Relaxed structures from a DFT study of these cases:
- RuO4 adsorbed on a full inhibitor layer of thiophene (bound by thiophene → C4H3S* + ½ H2; 3.9 per nm²) on bare TiN(100)
- RuO4 adsorbed on a full inhibitor layer of thiophene (bound by thiophene → C4H3S* + ½ H2; 3.9 per nm²), less one molecule per cell, on bare TiN(100)
- the reaction RuO4 → RuO3* + O* at a full inhibitor layer of thiophene (bound by thiophene → C4H3S* + ½ H2; 3.9 per nm²), less one molecule per cell, on bare TiN(100)

They can include metastable forms and reference structures, such as a clean host or a free molecule. Learned potentials proposed many of the starting structures, and made any amorphous part.

A slab (C28H21N80O4RuS7Ti80), relaxed in r2SCAN+rVV10 with the first 80 atoms held:
221
Lattice="13.3585 0 0 0 13.3585 0 0 0 25" pbc="T T F"
N 0 0 6
N 6.679 0 6
Ti 4.676 0.668 6
Ti 11.355 0.668 6
N 2.672 1.336 6
N 9.351 1.336 6
Ti 0.668 2.004 6
Ti 7.347 2.004 6
N 5.343 2.672 6
N 12.023 2.672 6
Ti 3.34 3.34 6
Ti 10.019 3.34 6
N 1.336 4.008 6
N 8.015 4.008 6
Ti 6.011 4.676 6
Ti 12.691 4.676 6
N 4.008 5.343 6
N 10.687 5.343 6
Ti 2.004 6.011 6
Ti 8.683 6.011 6
N 0 6.679 6
N 6.679 6.679 6
Ti 4.676 7.347 6
Ti 11.355 7.347 6
N 2.672 8.015 6
N 9.351 8.015 6
Ti 0.668 8.683 6
Ti 7.347 8.683 6
N 5.343 9.351 6
N 12.023 9.351 6
Ti 3.34 10.019 6
Ti 10.019 10.019 6
N 1.336 10.687 6
N 8.015 10.687 6
Ti 6.011 11.355 6
Ti 12.691 11.355 6
N 4.008 12.023 6
N 10.687 12.023 6
Ti 2.004 12.691 6
Ti 8.683 12.691 6
Ti 0 0 8.112
Ti 6.679 0 8.112
N 4.676 0.668 8.112
N 11.355 0.668 8.112
Ti 2.672 1.336 8.112
Ti 9.351 1.336 8.112
N 0.668 2.004 8.112
N 7.347 2.004 8.112
Ti 5.343 2.672 8.112
Ti 12.023 2.672 8.112
N 3.34 3.34 8.112
N 10.019 3.34 8.112
Ti 1.336 4.008 8.112
Ti 8.015 4.008 8.112
N 6.011 4.676 8.112
N 12.691 4.676 8.112
Ti 4.008 5.343 8.112
Ti 10.687 5.343 8.112
N 2.004 6.011 8.112
N 8.683 6.011 8.112
Ti 0 6.679 8.112
Ti 6.679 6.679 8.112
N 4.676 7.347 8.112
N 11.355 7.347 8.112
Ti 2.672 8.015 8.112
Ti 9.351 8.015 8.112
N 0.668 8.683 8.112
N 7.347 8.683 8.112
Ti 5.343 9.351 8.112
Ti 12.023 9.351 8.112
N 3.34 10.019 8.112
N 10.019 10.019 8.112
Ti 1.336 10.687 8.112
Ti 8.015 10.687 8.112
N 6.011 11.355 8.112
N 12.691 11.355 8.112
Ti 4.008 12.023 8.112
Ti 10.687 12.023 8.112
N 2.004 12.691 8.112
N 8.683 12.691 8.112
N 6.678 0.004 10.239
Ti 4.682 0.703 10.215
Ti 11.379 0.683 10.224
N 2.669 1.339 10.25
Ti 0.66 2.012 10.235
Ti 7.346 2.026 10.231
Ti 3.325 3.348 10.247
Ti 10.024 3.305 10.238
N 1.342 4.006 10.226
Ti 6.006 4.677 10.244
Ti 12.72 4.658 10.245
Ti 1.985 6.021 10.247
Ti 8.663 6.021 10.233
N 0 6.677 10.247
Ti 4.687 7.357 10.246
Ti 11.385 7.352 10.224
Ti 0.665 8.676 10.221
Ti 7.319 8.669 10.233
N 5.34 9.351 10.242
N 12.022 9.355 10.246
Ti 3.343 9.983 10.224
Ti 10.019 10.005 10.228
N 8.018 10.69 10.243
Ti 6.012 11.329 10.212
Ti 12.692 11.347 10.231
N 4.001 12.023 10.242
Ti 1.976 12.704 10.228
Ti 8.691 12.726 10.228
N -0.001 13.356 10.248
N 9.352 1.336 10.25
N 5.338 2.684 10.255
N 12.023 2.672 10.251
N 8.021 4.013 10.256
N 10.692 5.334 10.277
N 4.002 5.353 10.261
N 6.675 6.674 10.257
N 2.673 8.01 10.253
N 9.351 8.014 10.253
N 1.34 10.683 10.251
N 10.688 12.028 10.25
Ti 6.67 0.017 12.235
N 1.993 6.012 12.24
Ti 4.018 12.013 12.225
Ti 10.684 12.02 12.249
N 4.678 0.637 12.282
N 11.374 0.646 12.325
Ti 2.693 1.332 12.299
N 0.686 1.974 12.294
N 9.994 3.332 12.335
N 3.325 3.358 12.33
Ti 8 4.004 12.303
N 5.995 4.671 12.337
N 12.705 4.658 12.276
Ti 4.009 5.341 12.312
Ti 10.679 5.326 12.321
N 8.713 6.013 12.3
N 4.696 7.356 12.344
N 11.345 7.351 12.256
Ti 9.356 8.029 12.3
N 7.354 8.686 12.327
N 9.984 10.046 12.293
Ti 1.336 10.693 12.281
Ti 8 10.706 12.28
N 12.677 11.343 12.329
N 6.006 11.4 12.266
N 2.028 12.689 12.301
N 8.673 12.682 12.33
N 7.334 2.008 12.363
N 0.67 8.703 12.361
Ti 5.333 9.344 12.441
N 3.338 10.029 12.355
Ti 9.318 1.315 12.492
Ti 5.356 2.689 12.475
Ti 6.713 6.705 12.51
Ti 2.68 8.05 12.483
Ti 12.016 9.375 12.455
Ti 0.031 13.35 12.476
Ti 12 2.595 12.566
Ti 0.009 6.747 12.567
Ti 1.312 4.019 12.654
O 12.051 2.854 14.294
O 13.137 6.483 14.28
O 0.979 4.142 14.357
C 5.002 2.304 14.539
C 11.489 9.228 14.522
C 5.626 9.775 14.508
C 9.401 0.987 14.608
C 7.081 6.428 14.601
C 2.712 7.619 14.554
C 0.322 13.081 14.583
Ru 12.436 4.724 14.674
H 9.355 12.174 14.817
S 3.333 1.97 14.912
S 8.027 5.009 14.91
S 3.645 6.199 14.883
S 10.351 7.952 14.864
S 7.269 10.143 14.915
S 1.396 11.772 14.969
C 9.464 13.14 15.3
C 5.771 1.682 15.5
H 6.855 1.729 15.498
H 3.761 10.074 15.545
C 4.834 10.224 15.542
C 1.876 7.812 15.635
C 11.472 10.085 15.598
H 12.073 10.985 15.637
H 1.144 8.613 15.668
C 13.11 0.148 15.765
H 12.407 0.972 15.798
S 9.604 2.248 15.762
C 6.572 6.84 15.817
H 5.945 7.716 15.915
O 11.709 4.903 16.151
C 3.687 0.964 16.263
C 2.86 5.827 16.36
C 9.848 8.597 16.374
C 6.883 10.948 16.386
C 5.036 0.952 16.479
C 7.649 4.918 16.581
C 5.537 10.862 16.604
C 1.025 11.757 16.647
C 1.971 6.824 16.654
C 10.581 9.715 16.651
C 9.659 13.255 16.696
H 2.896 0.522 16.851
H 3.133 4.959 16.94
C 6.891 6.005 16.921
C 0.154 12.778 16.921
H 9.12 8.083 16.984
H 7.649 11.358 17.024
C 9.731 1.203 17.106
H 8.048 4.141 17.21
H 5.499 0.439 17.313
H 1.489 11.057 17.325
H 9.753 12.413 17.37
H 5.061 11.233 17.504
H 1.384 6.838 17.564
H 10.507 10.247 17.592
H 6.574 6.204 17.938
H 13.168 13.004 17.923
H 9.878 1.586 18.105

A slab (C28H21N80O4RuS7Ti80), relaxed in r2SCAN+rVV10 with the first 80 atoms held:
221
Lattice="13.3585 0 0 0 13.3585 0 0 0 25" pbc="T T F"
N 0 0 6
N 6.679 0 6
Ti 4.676 0.668 6
Ti 11.355 0.668 6
N 2.672 1.336 6
N 9.351 1.336 6
Ti 0.668 2.004 6
Ti 7.347 2.004 6
N 5.343 2.672 6
N 12.023 2.672 6
Ti 3.34 3.34 6
Ti 10.019 3.34 6
N 1.336 4.008 6
N 8.015 4.008 6
Ti 6.011 4.676 6
Ti 12.691 4.676 6
N 4.008 5.343 6
N 10.687 5.343 6
Ti 2.004 6.011 6
Ti 8.683 6.011 6
N 0 6.679 6
N 6.679 6.679 6
Ti 4.676 7.347 6
Ti 11.355 7.347 6
N 2.672 8.015 6
N 9.351 8.015 6
Ti 0.668 8.683 6
Ti 7.347 8.683 6
N 5.343 9.351 6
N 12.023 9.351 6
Ti 3.34 10.019 6
Ti 10.019 10.019 6
N 1.336 10.687 6
N 8.015 10.687 6
Ti 6.011 11.355 6
Ti 12.691 11.355 6
N 4.008 12.023 6
N 10.687 12.023 6
Ti 2.004 12.691 6
Ti 8.683 12.691 6
Ti 0 0 8.112
Ti 6.679 0 8.112
N 4.676 0.668 8.112
N 11.355 0.668 8.112
Ti 2.672 1.336 8.112
Ti 9.351 1.336 8.112
N 0.668 2.004 8.112
N 7.347 2.004 8.112
Ti 5.343 2.672 8.112
Ti 12.023 2.672 8.112
N 3.34 3.34 8.112
N 10.019 3.34 8.112
Ti 1.336 4.008 8.112
Ti 8.015 4.008 8.112
N 6.011 4.676 8.112
N 12.691 4.676 8.112
Ti 4.008 5.343 8.112
Ti 10.687 5.343 8.112
N 2.004 6.011 8.112
N 8.683 6.011 8.112
Ti 0 6.679 8.112
Ti 6.679 6.679 8.112
N 4.676 7.347 8.112
N 11.355 7.347 8.112
Ti 2.672 8.015 8.112
Ti 9.351 8.015 8.112
N 0.668 8.683 8.112
N 7.347 8.683 8.112
Ti 5.343 9.351 8.112
Ti 12.023 9.351 8.112
N 3.34 10.019 8.112
N 10.019 10.019 8.112
Ti 1.336 10.687 8.112
Ti 8.015 10.687 8.112
N 6.011 11.355 8.112
N 12.691 11.355 8.112
Ti 4.008 12.023 8.112
Ti 10.687 12.023 8.112
N 2.004 12.691 8.112
N 8.683 12.691 8.112
N 6.681 0.003 10.241
Ti 4.682 0.69 10.226
Ti 11.361 0.691 10.238
N 2.663 1.336 10.238
Ti 0.635 1.982 10.231
Ti 7.359 2.02 10.226
N 5.35 2.677 10.249
Ti 3.358 3.32 10.202
N 1.328 4.005 10.25
Ti 6.02 4.677 10.233
Ti 12.655 4.684 10.231
N 4.005 5.347 10.244
Ti 1.98 6.041 10.227
Ti 11.383 7.335 10.249
Ti 4.704 7.356 10.226
N 2.671 8.015 10.24
Ti 0.639 8.679 10.23
Ti 7.325 8.664 10.235
N 5.342 9.352 10.242
Ti 3.344 9.993 10.239
Ti 10.025 9.998 10.229
N 1.338 10.684 10.246
N 8.019 10.685 10.241
Ti 6.016 11.331 10.199
Ti 12.693 11.361 10.241
N 4.003 12.023 10.242
Ti 1.979 12.707 10.224
Ti 8.693 12.714 10.224
N 9.352 1.342 10.255
N 12.021 2.675 10.272
Ti 10.037 3.327 10.256
N 8.027 4.013 10.263
N 10.685 5.342 10.267
Ti 8.699 6.014 10.253
N 0.002 6.676 10.259
N 6.689 6.671 10.25
N 9.355 8.012 10.253
N 12.018 9.351 10.256
N 10.687 12.028 10.257
N 13.349 13.353 10.256
Ti 6.683 0.008 12.24
N 3.299 3.356 12.233
Ti 1.338 4 12.232
Ti 4.019 5.324 12.241
N 6.014 11.402 12.234
Ti 4.021 12.004 12.238
N 4.688 0.651 12.332
Ti 2.688 1.331 12.29
N 0.678 2.003 12.343
N 7.326 2.014 12.336
N 9.996 3.328 12.312
Ti 8.003 4.022 12.298
N 5.998 4.663 12.315
N 12.733 4.689 12.289
N 2.023 5.987 12.288
N 8.703 6.015 12.323
N 11.377 7.343 12.329
Ti 2.691 8.03 12.293
Ti 9.346 8.019 12.299
N 0.659 8.707 12.316
N 7.348 8.679 12.333
N 9.98 10.045 12.272
Ti 1.342 10.683 12.277
Ti 7.995 10.697 12.285
N 12.675 11.342 12.329
Ti 10.674 12.013 12.257
N 2.031 12.69 12.288
N 8.675 12.672 12.322
N 11.347 0.654 12.375
Ti 5.354 2.656 12.434
N 4.683 7.342 12.361
Ti 5.324 9.329 12.417
N 3.335 10.023 12.359
Ti 0.018 0.007 12.479
Ti 9.319 1.328 12.502
Ti 0.043 6.679 12.508
Ti 6.669 6.707 12.492
Ti 12.032 9.368 12.472
Ti 12.024 2.65 12.598
Ti 10.723 5.338 12.61
O 11.987 2.821 14.376
O 10.945 5.158 14.372
C 4.633 2.772 14.486
C 11.4 9.382 14.521
C 5.564 9.948 14.465
C 8.968 1.204 14.593
C 6.844 6.443 14.6
C 0.619 6.893 14.597
C 0.351 13.069 14.596
S 3.344 1.643 14.846
S 2.312 7.289 14.775
S 10.203 8.169 14.886
S 7.218 10.312 14.851
S 1.236 11.619 14.912
H 7.07 2.179 15.035
S 7.849 5.098 15.008
C 4.299 3.962 15.104
H 4.938 4.839 15.05
H 3.699 10.8 15.146
C 4.782 10.828 15.188
C 7.927 1.63 15.409
C 11.373 10.299 15.547
S 10.095 0.352 15.58
H 12.013 11.172 15.568
C 2.366 2.796 15.685
C 0.031 0.248 15.828
C 3.039 3.978 15.778
Ru 11.534 4.016 15.758
C 6.216 6.854 15.764
C 0.02 7.258 15.78
H 5.539 7.7 15.782
C 6.85 11.668 15.848
H 12.829 1.17 15.915
H 12.324 7.103 15.963
C 5.495 11.789 15.968
H 1.421 2.526 16.129
H 2.635 4.833 16.307
C 2.155 8.032 16.318
C 9.677 8.908 16.348
H 7.627 12.229 16.345
O 13.003 4.413 16.517
C 10.432 10.021 16.585
C 1.131 11.706 16.62
H 5.019 12.539 16.588
O 10.19 3.594 16.7
C 7.384 5.042 16.654
C 0.867 7.875 16.744
C 8.072 1.302 16.777
H 3.011 8.425 16.845
C 6.528 6.081 16.915
C 9.215 0.586 17.028
H 8.913 8.453 16.958
C 0.467 12.856 16.955
H 7.827 4.323 17.325
H 1.566 10.952 17.257
H 7.362 1.585 17.545
H 10.331 10.622 17.48
H 0.525 8.185 17.725
H 6.142 6.286 17.907
H 9.581 0.222 17.976
H 0.304 13.158 17.982

A slab (C28H21N80O4RuS7Ti80), relaxed in r2SCAN+rVV10 with the first 80 atoms held:
221
Lattice="13.3585 0 0 0 13.3585 0 0 0 25" pbc="T T F"
N 0 0 6
N 6.679 0 6
Ti 4.676 0.668 6
Ti 11.355 0.668 6
N 2.672 1.336 6
N 9.351 1.336 6
Ti 0.668 2.004 6
Ti 7.347 2.004 6
N 5.343 2.672 6
N 12.023 2.672 6
Ti 3.34 3.34 6
Ti 10.019 3.34 6
N 1.336 4.008 6
N 8.015 4.008 6
Ti 6.011 4.676 6
Ti 12.691 4.676 6
N 4.008 5.343 6
N 10.687 5.343 6
Ti 2.004 6.011 6
Ti 8.683 6.011 6
N 0 6.679 6
N 6.679 6.679 6
Ti 4.676 7.347 6
Ti 11.355 7.347 6
N 2.672 8.015 6
N 9.351 8.015 6
Ti 0.668 8.683 6
Ti 7.347 8.683 6
N 5.343 9.351 6
N 12.023 9.351 6
Ti 3.34 10.019 6
Ti 10.019 10.019 6
N 1.336 10.687 6
N 8.015 10.687 6
Ti 6.011 11.355 6
Ti 12.691 11.355 6
N 4.008 12.023 6
N 10.687 12.023 6
Ti 2.004 12.691 6
Ti 8.683 12.691 6
Ti 0 0 8.112
Ti 6.679 0 8.112
N 4.676 0.668 8.112
N 11.355 0.668 8.112
Ti 2.672 1.336 8.112
Ti 9.351 1.336 8.112
N 0.668 2.004 8.112
N 7.347 2.004 8.112
Ti 5.343 2.672 8.112
Ti 12.023 2.672 8.112
N 3.34 3.34 8.112
N 10.019 3.34 8.112
Ti 1.336 4.008 8.112
Ti 8.015 4.008 8.112
N 6.011 4.676 8.112
N 12.691 4.676 8.112
Ti 4.008 5.343 8.112
Ti 10.687 5.343 8.112
N 2.004 6.011 8.112
N 8.683 6.011 8.112
Ti 0 6.679 8.112
Ti 6.679 6.679 8.112
N 4.676 7.347 8.112
N 11.355 7.347 8.112
Ti 2.672 8.015 8.112
Ti 9.351 8.015 8.112
N 0.668 8.683 8.112
N 7.347 8.683 8.112
Ti 5.343 9.351 8.112
Ti 12.023 9.351 8.112
N 3.34 10.019 8.112
N 10.019 10.019 8.112
Ti 1.336 10.687 8.112
Ti 8.015 10.687 8.112
N 6.011 11.355 8.112
N 12.691 11.355 8.112
Ti 4.008 12.023 8.112
Ti 10.687 12.023 8.112
N 2.004 12.691 8.112
N 8.683 12.691 8.112
N 6.681 0.002 10.238
Ti 4.678 0.692 10.215
N 2.662 1.34 10.245
Ti 0.637 2 10.236
Ti 7.347 2.024 10.236
N 5.35 2.677 10.246
Ti 3.364 3.327 10.229
N 1.335 4.006 10.244
Ti 6.016 4.681 10.236
Ti 12.662 4.673 10.241
N 4.013 5.347 10.246
Ti 1.992 6.026 10.198
Ti 11.363 7.341 10.233
Ti 4.708 7.355 10.233
N 2.668 8.017 10.249
Ti 0.63 8.691 10.229
Ti 7.325 8.663 10.242
N 5.343 9.349 10.243
Ti 3.349 9.994 10.23
Ti 10.033 10.007 10.238
N 1.335 10.687 10.246
N 8.02 10.683 10.245
Ti 6.013 11.328 10.207
Ti 12.679 11.362 10.247
N 4.001 12.023 10.239
Ti 1.974 12.707 10.225
Ti 8.704 12.711 10.223
N 13.353 -0.001 10.255
Ti 11.372 0.693 10.255
N 9.353 1.339 10.256
N 12.023 2.677 10.267
Ti 10.041 3.321 10.254
N 8.026 4.009 10.259
N 10.683 5.339 10.264
Ti 8.689 6.008 10.254
N 6.689 6.672 10.256
N 13.357 6.676 10.263
N 9.348 8.015 10.251
N 12.016 9.353 10.254
N 10.689 12.031 10.256
Ti 6.667 0.017 12.229
N 2.056 6.013 12.161
Ti 4.018 12.003 12.228
N 4.675 0.634 12.289
N 11.379 0.675 12.34
Ti 2.689 1.322 12.29
N 9.992 3.308 12.325
N 3.337 3.352 12.303
Ti 1.352 4.01 12.269
Ti 7.997 3.998 12.295
N 5.999 4.666 12.32
N 12.721 4.689 12.299
Ti 4.019 5.357 12.28
N 8.695 6.012 12.31
N 11.367 7.339 12.305
Ti 2.652 8.008 12.29
Ti 9.35 8.024 12.297
N 0.654 8.699 12.336
N 7.348 8.677 12.343
N 9.995 10.04 12.305
Ti 1.334 10.696 12.271
Ti 7.988 10.701 12.284
N 12.682 11.342 12.35
N 6.002 11.397 12.256
Ti 10.693 11.997 12.295
N 2.025 12.691 12.288
N 8.663 12.672 12.274
N 0.675 2.022 12.352
N 7.334 2.005 12.368
Ti 13.347 6.698 12.416
N 4.684 7.35 12.358
Ti 5.321 9.326 12.427
N 3.326 10.017 12.363
Ti 0.014 0.026 12.471
Ti 9.32 1.315 12.476
Ti 5.332 2.679 12.463
Ti 6.682 6.7 12.52
Ti 12.038 9.36 12.503
Ti 10.691 5.338 12.582
Ti 12.028 2.682 12.689
O 10.802 5.169 14.35
C 0.995 6.54 14.41
C 4.915 2.344 14.548
O 11.976 2.93 14.456
C 5.595 9.823 14.501
C 9.287 0.782 14.553
C 6.885 6.381 14.633
C 11.588 9.174 14.588
C 0.366 13.127 14.585
C 1.998 7.461 14.742
S 1.636 4.97 14.753
H 1.807 8.533 14.754
S 3.235 2.006 14.87
S 10.268 8.087 14.867
S 7.228 10.277 14.881
S 9.929 12.569 14.883
S 7.653 4.873 14.96
C 3.272 5.517 15.015
S 1.493 11.862 14.968
C 3.255 6.894 15.081
H 4.128 7.474 15.349
H 4.049 4.859 15.385
H 3.702 10.33 15.404
C 4.779 10.453 15.416
C 5.622 1.9 15.642
H 6.7 1.964 15.697
C 13.194 0.209 15.779
H 12.468 1.012 15.819
C 9.142 1.417 15.764
H 8.765 2.424 15.849
Ru 11.47 4.195 15.804
C 11.81 9.844 15.774
C 6.542 6.919 15.864
H 12.586 10.588 15.887
H 6.078 7.891 15.961
C 6.794 11.363 16.15
C 3.51 1.247 16.388
C 5.445 11.299 16.351
O 12.804 4.976 16.496
C 9.968 8.589 16.476
C 10.088 12.809 16.575
C 4.841 1.317 16.682
C 7.468 4.933 16.659
C 1.191 11.884 16.66
H 7.543 11.906 16.707
C 10.929 9.494 16.837
C 9.583 0.68 16.897
O 10.221 3.756 16.872
C 0.298 12.883 16.939
H 2.69 0.882 16.987
C 6.859 6.116 16.989
H 9.199 8.124 17.072
H 4.938 11.845 17.136
H 10.481 12.038 17.216
H 7.859 4.162 17.301
H 1.704 11.222 17.342
H 5.258 0.972 17.621
H 11.021 9.875 17.847
H 9.535 1.052 17.913
H 13.344 13.132 17.947
H 6.654 6.402 18.013

A slab (C28H21N80O4RuS7Ti80), relaxed in r2SCAN+rVV10 with the first 80 atoms held:
221
Lattice="13.3585 0 0 0 13.3585 0 0 0 25" pbc="T T F"
N 0 0 6
N 6.679 0 6
Ti 4.676 0.668 6
Ti 11.355 0.668 6
N 2.672 1.336 6
N 9.351 1.336 6
Ti 0.668 2.004 6
Ti 7.347 2.004 6
N 5.343 2.672 6
N 12.023 2.672 6
Ti 3.34 3.34 6
Ti 10.019 3.34 6
N 1.336 4.008 6
N 8.015 4.008 6
Ti 6.011 4.676 6
Ti 12.691 4.676 6
N 4.008 5.343 6
N 10.687 5.343 6
Ti 2.004 6.011 6
Ti 8.683 6.011 6
N 0 6.679 6
N 6.679 6.679 6
Ti 4.676 7.347 6
Ti 11.355 7.347 6
N 2.672 8.015 6
N 9.351 8.015 6
Ti 0.668 8.683 6
Ti 7.347 8.683 6
N 5.343 9.351 6
N 12.023 9.351 6
Ti 3.34 10.019 6
Ti 10.019 10.019 6
N 1.336 10.687 6
N 8.015 10.687 6
Ti 6.011 11.355 6
Ti 12.691 11.355 6
N 4.008 12.023 6
N 10.687 12.023 6
Ti 2.004 12.691 6
Ti 8.683 12.691 6
Ti 0 0 8.112
Ti 6.679 0 8.112
N 4.676 0.668 8.112
N 11.355 0.668 8.112
Ti 2.672 1.336 8.112
Ti 9.351 1.336 8.112
N 0.668 2.004 8.112
N 7.347 2.004 8.112
Ti 5.343 2.672 8.112
Ti 12.023 2.672 8.112
N 3.34 3.34 8.112
N 10.019 3.34 8.112
Ti 1.336 4.008 8.112
Ti 8.015 4.008 8.112
N 6.011 4.676 8.112
N 12.691 4.676 8.112
Ti 4.008 5.343 8.112
Ti 10.687 5.343 8.112
N 2.004 6.011 8.112
N 8.683 6.011 8.112
Ti 0 6.679 8.112
Ti 6.679 6.679 8.112
N 4.676 7.347 8.112
N 11.355 7.347 8.112
Ti 2.672 8.015 8.112
Ti 9.351 8.015 8.112
N 0.668 8.683 8.112
N 7.347 8.683 8.112
Ti 5.343 9.351 8.112
Ti 12.023 9.351 8.112
N 3.34 10.019 8.112
N 10.019 10.019 8.112
Ti 1.336 10.687 8.112
Ti 8.015 10.687 8.112
N 6.011 11.355 8.112
N 12.691 11.355 8.112
Ti 4.008 12.023 8.112
Ti 10.687 12.023 8.112
N 2.004 12.691 8.112
N 8.683 12.691 8.112
N 6.68 0.003 10.235
Ti 4.685 0.7 10.209
Ti 11.378 0.693 10.233
N 2.667 1.339 10.249
N 9.356 1.341 10.249
Ti 0.653 2.022 10.237
Ti 7.352 2.023 10.227
N 12.024 2.673 10.236
Ti 3.331 3.345 10.24
Ti 10.041 3.328 10.247
N 1.338 4.008 10.222
Ti 6.009 4.686 10.24
N 10.683 5.339 10.224
Ti 8.693 6.013 10.247
N 13.357 6.68 10.231
Ti 11.382 7.327 10.242
Ti 4.682 7.359 10.239
Ti 0.659 8.671 10.225
Ti 7.316 8.664 10.237
N 5.341 9.35 10.243
N 12.022 9.351 10.25
Ti 3.343 9.98 10.223
Ti 10.023 10.003 10.226
N 8.02 10.688 10.239
Ti 6.014 11.328 10.209
Ti 12.693 11.351 10.229
N 4 12.021 10.239
Ti 1.973 12.705 10.223
Ti 8.693 12.722 10.225
N 13.357 0.001 10.252
N 5.341 2.684 10.251
N 8.023 4.012 10.256
Ti 12.687 4.668 10.307
N 4 5.353 10.264
Ti 1.973 6.017 10.255
N 6.681 6.674 10.257
N 2.668 8.008 10.253
N 9.352 8.015 10.259
N 1.338 10.68 10.251
N 10.69 12.031 10.252
Ti 6.671 0.018 12.231
Ti 4.022 12.01 12.22
Ti 10.685 12.014 12.249
N 4.681 0.631 12.269
N 11.375 0.64 12.328
Ti 2.698 1.312 12.296
N 0.697 1.967 12.297
N 3.345 3.349 12.324
N 9.981 3.301 12.322
Ti 7.986 3.991 12.291
N 5.998 4.672 12.329
N 12.684 4.686 12.285
Ti 4.021 5.35 12.308
N 2.003 6.011 12.257
N 8.695 6.017 12.299
N 4.693 7.359 12.336
N 11.339 7.367 12.282
Ti 9.353 8.042 12.303
N 7.35 8.683 12.341
N 3.338 10.03 12.347
N 9.985 10.049 12.287
Ti 1.339 10.695 12.282
Ti 8.001 10.712 12.274
N 12.681 11.348 12.325
N 6.006 11.4 12.256
N 2.03 12.688 12.292
N 8.679 12.686 12.329
N 7.338 2.004 12.354
N 0.669 8.703 12.368
Ti 5.336 9.35 12.444
Ti 9.327 1.312 12.51
Ti 5.347 2.679 12.472
Ti 6.694 6.709 12.533
Ti 2.684 8.051 12.488
Ti 12.019 9.386 12.464
Ti 0.03 13.351 12.497
Ti 12.026 2.618 12.657
Ti 1.378 3.995 12.661
Ti 10.626 5.327 12.659
Ti 0.009 6.75 12.663
Ru 12.673 4.548 14.256
O 12.12 2.63 14.403
O 1.257 4.014 14.394
O 10.744 5.176 14.381
O 13.229 6.497 14.362
C 5.02 2.237 14.526
C 11.503 9.323 14.523
C 5.627 9.812 14.511
C 9.383 1.03 14.619
C 6.941 6.39 14.627
C 2.747 7.671 14.559
C 0.38 13.052 14.597
S 3.362 1.886 14.916
S 7.512 4.796 14.926
S 3.71 6.281 14.924
S 10.326 8.111 14.925
S 7.261 10.245 14.881
S 1.464 11.737 14.933
H 9.38 12.221 14.871
C 9.452 13.199 15.337
H 6.892 1.647 15.442
C 5.809 1.593 15.457
H 3.79 9.973 15.624
C 4.852 10.18 15.589
C 11.544 10.226 15.563
H 12.181 11.098 15.555
S 9.529 2.324 15.742
C 1.937 7.907 15.653
H 1.192 8.695 15.665
C 13.2 0.097 15.803
H 12.498 0.919 15.863
C 6.808 7.003 15.864
H 6.407 7.999 15.981
C 3.742 0.845 16.232
C 5.094 0.836 16.429
C 2.975 5.975 16.438
C 9.871 8.841 16.41
C 6.895 10.968 16.398
C 7.608 4.949 16.624
C 10.657 9.935 16.64
C 1.135 11.686 16.618
C 2.08 6.975 16.714
C 5.562 10.805 16.654
C 9.603 13.351 16.734
H 2.963 0.391 16.825
C 0.275 12.704 16.933
C 7.169 6.201 16.973
H 7.664 11.389 17.024
C 9.638 1.311 17.11
H 3.281 5.143 17.053
H 9.137 8.379 17.051
H 5.572 0.311 17.246
H 7.925 4.134 17.252
H 1.616 10.972 17.269
H 9.69 12.53 17.432
H 1.527 7.03 17.643
H 10.628 10.499 17.565
H 5.101 11.115 17.584
H 13.317 12.912 17.948
H 7.091 6.527 18.003
H 9.744 1.718 18.105
